Relaxed structures: R-3m BaTiF6(01-12) on P2/c MgWO4(110)

1 cell of BaTiF6(01-12) on 1 of MgWO4(110), with [01-1-1] along [001]; the film is strained by +0.8% and −0.4% in the plane and −0.1% along its normal. The learned potential PET-MAD placed the film on the substrate, for up to three pairs of terminations. DFT then relaxed up to 6 Å on each side of the interface, with the rest of the substrate held and the rest of the film rigid, and the same atoms of each slab alone.

The interface (6 Ba, 36 F, 12 Mg, 48 O, 6 Ti and 12 W atoms), relaxed in r2SCAN+rVV10:
120
Lattice="4.9077 0 0 -0.0356 7.3233 0 0 0 56" pbc="T T F"
O 0.696 4.562 7.28
O 2.887 3.343 8.518
W 1.377 4.323 8.813
O 0.525 2.422 9.221
O 2.064 6.041 9.169
Mg 1.477 0.68 9.379
O 3.265 1.077 10.032
O 4.712 4.629 9.997
W 3.843 2.811 10.314
Mg 3.684 6.301 10.406
O 2.331 3.688 10.92
O 0.55 7.303 11.032
O 4.561 2.617 11.962
O 2.819 6.275 12.18
Mg 1.321 3.545 12.661
W 1.272 7.258 12.684
O 2.065 1.538 12.869
O 0.365 5.347 12.925
O 4.671 0.247 13.721
O 2.998 4.041 13.758
Mg 3.752 2.055 13.935
W 3.734 5.661 13.98
O 2.182 6.636 14.491
O 0.544 2.985 14.628
O 4.47 5.57 15.613
O 2.833 1.92 15.75
W 1.28 2.894 16.261
Mg 1.262 6.501 16.306
O 0.379 0.985 16.52
O 2.016 4.515 16.483
O 4.636 3.209 17.315
O 2.963 7.003 17.352
Mg 3.716 5.017 17.529
W 3.734 1.3 17.575
O 2.182 2.275 18.085
O 0.509 5.948 18.222
O 4.47 1.209 19.208
O 2.797 4.882 19.345
Mg 1.262 2.14 19.901
W 1.245 5.857 19.855
O 2.016 0.154 20.077
O 0.343 3.948 20.115
O 2.963 2.642 20.947
O 4.6 6.172 20.909
Mg 3.716 0.657 21.123
W 3.699 4.263 21.169
O 2.146 5.237 21.679
O 0.509 1.587 21.816
O 4.434 4.172 22.802
O 2.797 0.521 22.939
W 1.245 1.496 23.45
Mg 1.227 5.102 23.495
O 1.981 3.117 23.672
O 0.308 6.91 23.709
O 4.61 1.809 24.512
O 2.925 5.622 24.557
Mg 3.673 3.619 24.734
W 3.676 7.227 24.776
O 2.156 0.881 25.26
O 0.457 4.56 25.416
O 4.371 7.16 26.435
O 2.697 3.484 26.506
Mg 1.242 0.795 27.026
W 1.161 4.45 27.067
O 0.258 2.526 27.327
O 1.833 6.109 27.345
O 4.496 4.77 28.073
O 2.844 1.21 28.216
Mg 3.547 6.539 28.326
W 3.603 2.858 28.388
O 2.053 3.826 28.831
F 0.042 0.073 29.549
O 4.266 2.853 30.002
F 3.099 5.913 30.283
F 2.772 0.997 31.109
Ti 4.113 7.153 31.308
Ba 1.614 3.448 31.42
F 0.548 5.894 31.736
F 0.31 1.097 32.134
F 4.159 3.583 32.798
F 3.402 6.673 32.962
F 2.393 1.963 33.868
F 2.089 4.545 33.956
Ti 3.447 3.366 34.505
Ba 0.987 6.996 34.463
F 4.731 2.126 35.073
F 4.586 4.691 35.161
F 3.504 7.009 35.894
F 2.703 3.342 36.213
F 1.566 0.95 36.994
F 1.538 5.734 36.993
Ba 0.32 3.344 37.615
Ti 2.756 7.006 37.615
F 4.016 0.949 38.237
F 3.985 5.743 38.236
F 2.845 3.347 39.016
F 2.008 7.004 39.334
F 0.879 2.072 40.114
F 0.871 4.612 40.115
Ti 2.097 3.345 40.736
Ba 4.533 7.006 40.736
F 3.326 2.081 41.357
F 3.321 4.611 41.358
F 2.15 7.009 42.137
F 1.349 3.342 42.456
F 0.218 0.955 43.27
F 0.198 5.716 43.263
Ti 1.404 7.003 43.832
Ba 3.895 3.342 43.977
F 2.632 5.73 44.449
F 2.65 0.963 44.456
F 1.508 3.35 45.375
F 0.721 6.994 45.608
F 4.439 2.054 46.402
F 4.424 4.615 46.412
Ba 3.238 6.995 46.8
Ti 0.768 3.338 47.148
F 1.853 1.892 47.603
F 1.844 4.789 47.613
F 4.822 3.333 48.712

The strained slab of R-3m BaTiF6(01-12) alone (6 Ba, 36 F and 6 Ti atoms), relaxed in r2SCAN+rVV10:
48
Lattice="4.9077 0 0 -0.0356 7.3233 0 0 0 33.6" pbc="T T F"
F 0.032 7.033 7.289
F 3.037 1.144 8.414
F 3.012 5.566 8.399
Ti 4.087 7.019 8.857
Ba 1.608 3.355 9.183
F 0.461 0.973 9.603
F 0.435 5.741 9.589
F 4.127 3.356 10.367
F 3.358 7.009 10.636
F 2.23 2.071 11.521
F 2.218 4.62 11.527
Ba 0.965 7.01 12.013
Ti 3.449 3.349 12.143
F 4.667 2.071 12.706
F 4.657 4.632 12.712
F 3.506 7.009 13.519
F 2.705 3.343 13.838
F 1.568 0.951 14.619
F 1.541 5.734 14.618
Ba 0.323 3.345 15.24
Ti 2.759 7.007 15.24
F 4.019 0.95 15.862
F 3.987 5.744 15.861
F 2.847 3.348 16.64
F 2.01 7.005 16.959
F 0.881 2.073 17.739
F 0.873 4.612 17.74
Ti 2.099 3.345 18.361
Ba 4.535 7.007 18.361
F 3.328 2.082 18.982
F 3.324 4.611 18.983
F 2.152 7.009 19.762
F 1.351 3.343 20.081
F 0.221 0.956 20.895
F 0.201 5.717 20.888
Ti 1.406 7.003 21.457
Ba 3.898 3.343 21.602
F 2.653 0.964 22.081
F 2.634 5.731 22.074
F 1.511 3.351 23
F 0.723 6.995 23.233
F 4.441 2.054 24.027
F 4.426 4.615 24.037
Ba 3.24 6.996 24.425
Ti 0.77 3.338 24.773
F 1.855 1.892 25.228
F 1.846 4.789 25.238
F 4.824 3.333 26.337

The interface (6 Ba, 36 F, 12 Mg, 48 O, 6 Ti and 12 W atoms), relaxed in r2SCAN+rVV10:
120
Lattice="4.9077 0 0 -0.0356 7.3233 0 0 0 56" pbc="T T F"
O 3.62 5.766 7.52
O 4.141 1.623 7.608
Mg 3.893 3.64 8.179
W 3.621 0.046 8.327
O 1.949 0.399 8.717
O 0.702 4.314 8.819
O 2.916 3.335 9.922
O 4.423 7.082 9.89
W 1.337 4.274 10.464
Mg 1.281 0.541 10.587
O 2.045 5.898 10.724
O 0.424 2.377 10.756
O 4.675 4.605 11.505
O 3.01 1.111 11.591
W 3.785 2.708 11.811
Mg 3.738 6.408 11.753
O 2.236 3.671 12.302
O 0.565 0.013 12.474
O 4.506 2.607 13.447
O 2.833 6.281 13.584
Mg 1.298 3.538 14.14
W 1.28 7.255 14.095
O 2.052 1.552 14.317
O 0.379 5.346 14.354
O 4.671 0.247 15.149
O 2.998 4.041 15.186
Mg 3.752 2.055 15.363
W 3.734 5.661 15.408
O 2.182 6.636 15.919
O 0.544 2.985 16.056
O 4.47 5.57 17.041
O 2.833 1.92 17.178
W 1.28 2.894 17.689
Mg 1.262 6.501 17.735
O 0.379 0.985 17.948
O 2.016 4.515 17.911
O 4.636 3.209 18.743
O 2.963 7.003 18.78
W 3.734 1.3 19.003
Mg 3.716 5.017 18.957
O 2.182 2.275 19.513
O 0.509 5.948 19.65
O 4.47 1.209 20.636
O 2.797 4.882 20.773
Mg 1.262 2.14 21.329
W 1.245 5.857 21.283
O 2.016 0.154 21.505
O 0.343 3.948 21.543
O 4.6 6.172 22.337
O 2.963 2.642 22.375
Mg 3.716 0.657 22.551
W 3.699 4.263 22.597
O 2.146 5.237 23.107
O 0.509 1.587 23.244
O 4.438 4.182 24.226
O 2.792 0.515 24.378
W 1.246 1.474 24.87
Mg 1.245 5.104 24.942
O 1.976 3.098 25.102
O 0.319 6.9 25.17
O 4.608 1.805 25.932
O 2.929 5.605 26.016
Mg 3.689 3.613 26.108
W 3.679 7.224 26.247
O 2.159 0.877 26.738
O 0.468 4.452 26.888
O 2.843 3.54 27.936
O 4.385 7.181 27.855
W 1.25 4.064 28.434
Mg 1.269 0.594 28.494
O 0.569 2.459 28.915
O 1.668 5.902 29.009
F 4.678 4.743 29.818
F 2.118 0.576 30.266
F 2.027 4.063 30.533
Ti 1.253 5.943 30.831
Ba 3.921 2.414 31.137
F 4.801 7.14 31.126
F 2.49 6.192 32.148
F 0.356 4.884 32.186
F 1.208 2.13 32.55
F 3.022 3.696 33.609
F 3.271 1.106 33.669
Ti 1.947 2.308 34.243
Ba 4.321 6.002 34.251
F 0.811 0.961 34.877
F 0.667 3.529 34.855
F 1.844 5.97 35.642
F 2.68 2.314 35.96
F 3.817 4.706 36.741
F 3.809 7.245 36.74
Ba 0.156 2.311 37.362
Ti 2.591 5.973 37.362
F 1.367 4.707 37.984
F 1.363 7.236 37.983
F 2.538 2.309 38.763
F 3.34 5.975 39.081
F 4.512 1.044 39.863
F 4.504 3.584 39.861
Ti 3.286 2.311 40.483
Ba 0.815 5.973 40.484
F 2.062 1.045 41.106
F 2.058 3.574 41.104
F 3.198 5.97 41.884
F 4.034 2.314 42.203
F 0.257 4.7 43.017
F 0.242 7.263 43.01
Ti 3.944 5.976 43.579
Ba 1.488 2.313 43.724
F 2.733 4.693 44.203
F 2.716 7.249 44.196
F 3.875 2.305 45.122
F 4.627 5.985 45.355
F 0.944 3.602 46.149
F 0.959 1.041 46.159
Ba 2.11 5.983 46.547
Ti 4.615 2.318 46.896
F 3.54 0.867 47.36
F 3.53 3.764 47.35
F 0.562 2.323 48.459
